Relaxed structures: I4/mmm Pt2Si(101) on P41212 TeO2(100)

8 cells of Pt2Si(101) on 3 of TeO2(100), with [010] along [001]; the film is strained by +0.4% and −3.5% in the plane and +2.3% along its normal. The learned potential PET-MAD placed the film on the substrate, for up to three pairs of terminations. DFT then relaxed up to 6 Å on each side of the interface, with the rest of the substrate held and the rest of the film rigid, and the same atoms of each slab alone.

The interface (96 O, 64 Pt, 32 Si and 48 Te atoms), relaxed in r2SCAN+rVV10:
240
Lattice="0 7.6001 0 -14.3277 0 0 0 0 46.08" pbc="T T F"
Te -9.652 7.51 6.879
Te -4.876 7.51 6.879
Te -0.1 7.51 6.879
O -11.146 6.397 7.054
O -6.37 6.397 7.054
O -1.594 6.397 7.054
O -10.268 1.507 7.616
O -5.492 1.507 7.616
O -0.716 1.507 7.616
O -12.676 4.142 7.85
O -7.9 4.142 7.85
O -3.124 4.142 7.85
O -13.444 6.99 8.438
O -8.668 6.99 8.438
O -3.892 6.99 8.438
Te -12.086 5.553 8.835
Te -7.31 5.553 8.835
Te -2.534 5.553 8.835
Te -11.851 2.028 9.088
Te -7.075 2.028 9.088
Te -2.299 2.028 9.088
O -10.704 3.411 9.672
O -5.928 3.411 9.672
O -1.153 3.411 9.672
O -11.209 0.584 10.178
O -6.433 0.584 10.178
O -1.657 0.584 10.178
O -13.604 5.252 10.27
O -8.828 5.252 10.27
O -4.053 5.252 10.27
O -13.086 2.409 10.733
O -8.31 2.409 10.733
O -3.534 2.409 10.733
Te -14.211 3.823 11.338
Te -9.435 3.823 11.338
Te -4.66 3.823 11.338
Te -9.685 0.014 11.499
Te -4.909 0.014 11.499
Te -0.133 0.014 11.499
O -10.81 6.19 12.048
O -6.035 6.19 12.048
O -1.259 6.19 12.048
O -12.596 4.289 12.599
O -7.82 4.289 12.599
O -3.044 4.289 12.599
O -10.208 1.411 12.676
O -5.432 1.411 12.676
O -0.656 1.411 12.676
O -13.172 7.111 13.175
O -8.396 7.111 13.175
O -3.62 7.111 13.175
Te -12.049 5.7 13.722
Te -7.273 5.7 13.722
Te -2.497 5.7 13.722
Te -11.831 1.9 13.94
Te -7.055 1.9 13.94
Te -2.279 1.9 13.94
O -10.707 3.311 14.488
O -5.931 3.311 14.488
O -1.155 3.311 14.488
O -13.671 5.211 14.987
O -8.895 5.211 14.987
O -4.119 5.211 14.987
O -11.283 0.489 15.064
O -6.507 0.489 15.064
O -1.731 0.489 15.064
O -13.095 2.389 15.563
O -8.319 2.389 15.563
O -3.543 2.389 15.563
Te -14.218 3.8 16.11
Te -9.443 3.8 16.11
Te -4.667 3.8 16.11
Te -9.661 0 16.328
Te -4.885 0 16.328
Te -0.109 0 16.328
O -10.784 6.189 16.876
O -6.008 6.189 16.876
O -1.233 6.189 16.876
O -12.596 4.289 17.375
O -7.82 4.289 17.375
O -3.044 4.289 17.375
O -10.208 1.411 17.452
O -5.432 1.411 17.452
O -0.656 1.411 17.452
O -13.172 7.111 17.951
O -8.396 7.111 17.951
O -3.62 7.111 17.951
Te -12.049 5.7 18.498
Te -7.273 5.7 18.498
Te -2.497 5.7 18.498
Te -11.831 1.9 18.716
Te -7.055 1.9 18.716
Te -2.279 1.9 18.716
O -10.707 3.311 19.264
O -5.931 3.311 19.264
O -1.155 3.311 19.264
O -11.283 0.489 19.84
O -6.507 0.489 19.84
O -1.731 0.489 19.84
O -13.671 5.211 19.762
O -8.895 5.211 19.762
O -4.119 5.211 19.762
O -13.062 2.401 20.369
O -8.331 2.367 20.381
O -3.517 2.408 20.394
Te -14.207 3.803 20.911
Te -9.422 3.813 20.925
Te -4.638 3.831 20.939
Te -0.061 0.021 21.03
Te -4.922 0.018 21.093
Te -9.678 7.596 21.097
O -5.973 6.146 21.619
O -10.684 6.134 21.713
O -1.178 6.255 21.738
O -0.6 1.464 22.093
O -5.589 1.375 22.234
O -12.638 4.373 22.205
O -7.84 4.362 22.168
O -3.118 4.429 22.246
O -10.33 1.356 22.258
O -12.985 7.288 22.597
O -8.269 7.249 22.696
O -3.643 7.226 22.729
Te -12.078 5.794 23.308
Te -7.248 5.763 23.296
Te -2.475 5.89 23.322
Te -2.158 1.784 23.447
Te -7.057 1.687 23.642
Te -11.744 1.781 23.631
O -0.746 3.108 23.924
O -5.815 3.244 24.002
O -10.511 3.257 23.99
O -1.661 0.337 24.447
O -13.793 5.548 24.48
O -8.814 5.319 24.561
O -6.433 0.448 24.791
O -11.262 0.534 24.848
O -4.089 5.322 24.787
O -3.104 2.607 25.124
Te -4.611 3.665 25.441
Te -0.213 4.14 25.468
O -8.257 2.539 25.57
Te -9.549 3.935 25.617
O -12.967 3.158 25.724
Pt -8.368 1.336 27.625
Pt -11.874 3.188 27.642
Pt -1.13 5.092 27.8
Pt -11.943 7.022 27.838
Pt -4.798 7.032 27.826
Pt -1.19 1.342 27.881
Pt -4.805 3.262 27.918
Pt -8.377 5.117 27.883
Si -6.04 1.321 28.438
Si -2.421 7.02 28.404
Si -9.597 7.075 28.43
Si -13.153 1.342 28.482
Si -13.082 5.076 28.53
Si -6.04 5.184 28.54
Si -9.556 3.186 28.599
Si -2.402 3.226 28.569
Pt -3.621 1.315 29.399
Pt -10.781 1.351 29.393
Pt -14.323 3.222 29.437
Pt -7.199 3.201 29.416
Pt -10.776 5.102 29.397
Pt -3.559 5.159 29.4
Pt -0.011 7 29.38
Pt -7.241 7.098 29.375
Pt -13.157 1.315 31.023
Pt -5.99 1.332 31.027
Pt -13.155 5.136 31.043
Pt -5.999 5.155 31.008
Pt -9.59 7.032 31.003
Pt -2.383 7.044 31.001
Pt -9.578 3.231 31.058
Pt -2.431 3.227 31.053
Si -10.833 1.322 31.88
Si -3.664 1.313 31.876
Si -7.233 3.237 31.889
Si -0.078 3.227 31.892
Si -10.828 5.142 31.884
Si -3.662 5.154 31.869
Si -7.252 7.04 31.864
Si -0.084 7.035 31.872
Pt -8.495 1.334 32.732
Pt -1.331 1.334 32.732
Pt -12.077 3.234 32.732
Pt -4.913 3.234 32.732
Pt -8.495 5.134 32.732
Pt -1.331 5.134 32.732
Pt -12.077 7.034 32.732
Pt -4.913 7.034 32.732
Pt -10.949 1.334 34.379
Pt -3.785 1.334 34.379
Pt -7.367 3.234 34.379
Pt -0.203 3.234 34.379
Pt -10.949 5.134 34.379
Pt -3.785 5.134 34.379
Pt -7.367 7.034 34.379
Pt -0.203 7.034 34.379
Si -8.614 1.334 35.217
Si -1.45 1.334 35.217
Si -12.196 3.234 35.217
Si -5.032 3.234 35.217
Si -8.614 5.134 35.217
Si -1.45 5.134 35.217
Si -12.196 7.034 35.217
Si -5.032 7.034 35.217
Pt -13.449 1.333 36.08
Pt -6.285 1.333 36.08
Pt -9.867 3.233 36.08
Pt -2.703 3.233 36.08
Pt -13.449 5.133 36.08
Pt -6.285 5.133 36.08
Pt -9.867 7.034 36.08
Pt -2.703 7.034 36.08
Pt -8.648 1.333 37.669
Pt -1.484 1.333 37.669
Pt -12.23 3.233 37.669
Pt -5.066 3.233 37.669
Pt -8.648 5.133 37.669
Pt -1.484 5.133 37.669
Pt -12.23 7.034 37.669
Pt -5.066 7.034 37.669
Si -13.387 1.335 38.636
Si -6.223 1.335 38.636
Si -9.805 3.235 38.636
Si -2.641 3.235 38.636
Si -13.387 5.135 38.636
Si -6.223 5.135 38.636
Si -9.805 7.035 38.636
Si -2.641 7.035 38.636
Pt -11.036 1.334 39.206
Pt -3.872 1.334 39.206
Pt -7.454 3.234 39.206
Pt -0.29 3.234 39.206
Pt -11.036 5.134 39.206
Pt -3.872 5.134 39.206
Pt -7.454 7.034 39.206
Pt -0.29 7.034 39.206

The strained slab of I4/mmm Pt2Si(101) alone (64 Pt and 32 Si atoms), relaxed in r2SCAN+rVV10:
96
Lattice="0 7.6001 0 -14.3277 0 0 0 0 25.6" pbc="T T F"
Pt -8.422 1.349 7.127
Pt -1.258 1.349 7.127
Pt -12.004 3.249 7.127
Pt -4.84 3.249 7.127
Pt -8.422 5.149 7.127
Pt -1.258 5.149 7.127
Pt -12.004 7.049 7.127
Pt -4.84 7.049 7.127
Si -13.23 1.349 7.729
Si -6.066 1.349 7.729
Si -9.648 3.249 7.729
Si -2.484 3.249 7.729
Si -13.23 5.149 7.729
Si -6.066 5.149 7.729
Si -9.648 7.049 7.729
Si -2.484 7.049 7.729
Pt -10.819 1.349 8.656
Pt -3.655 1.349 8.656
Pt -7.237 3.249 8.655
Pt -0.073 3.249 8.655
Pt -10.819 5.149 8.656
Pt -3.655 5.149 8.655
Pt -7.237 7.049 8.655
Pt -0.073 7.049 8.656
Pt -13.191 1.349 10.265
Pt -6.027 1.349 10.265
Pt -9.609 3.249 10.265
Pt -2.445 3.249 10.265
Pt -13.191 5.149 10.265
Pt -6.027 5.149 10.265
Pt -9.609 7.049 10.265
Pt -2.445 7.049 10.265
Si -10.861 1.349 11.129
Si -3.697 1.349 11.129
Si -7.279 3.249 11.129
Si -0.116 3.249 11.129
Si -10.861 5.149 11.129
Si -3.697 5.149 11.129
Si -7.279 7.049 11.129
Si -0.116 7.049 11.129
Pt -8.532 1.349 11.978
Pt -1.368 1.349 11.978
Pt -12.113 3.249 11.978
Pt -4.95 3.249 11.978
Pt -8.532 5.149 11.978
Pt -1.368 5.149 11.978
Pt -12.113 7.049 11.978
Pt -4.95 7.049 11.978
Pt -10.986 1.349 13.625
Pt -3.822 1.349 13.625
Pt -7.404 3.249 13.625
Pt -0.24 3.249 13.625
Pt -10.986 5.149 13.625
Pt -3.822 5.149 13.625
Pt -7.404 7.049 13.625
Pt -0.24 7.049 13.625
Si -8.651 1.349 14.463
Si -1.487 1.349 14.463
Si -12.233 3.249 14.463
Si -5.069 3.249 14.463
Si -8.651 5.149 14.463
Si -1.487 5.149 14.463
Si -12.233 7.049 14.463
Si -5.069 7.049 14.463
Pt -13.486 1.349 15.326
Pt -6.322 1.349 15.326
Pt -9.904 3.248 15.326
Pt -2.74 3.248 15.326
Pt -13.486 5.149 15.326
Pt -6.322 5.149 15.326
Pt -9.904 7.048 15.326
Pt -2.74 7.048 15.326
Pt -8.685 1.349 16.915
Pt -1.521 1.349 16.915
Pt -12.267 3.248 16.915
Pt -5.103 3.248 16.915
Pt -8.685 5.149 16.915
Pt -1.521 5.149 16.915
Pt -12.267 7.048 16.915
Pt -5.103 7.048 16.915
Si -13.424 1.35 17.882
Si -6.26 1.35 17.882
Si -9.842 3.25 17.882
Si -2.678 3.25 17.882
Si -13.424 5.15 17.882
Si -6.26 5.15 17.882
Si -9.842 7.05 17.882
Si -2.678 7.05 17.882
Pt -11.073 1.349 18.452
Pt -3.909 1.349 18.452
Pt -7.491 3.249 18.452
Pt -0.327 3.249 18.452
Pt -11.073 5.149 18.452
Pt -3.909 5.149 18.452
Pt -7.491 7.049 18.452
Pt -0.327 7.049 18.452
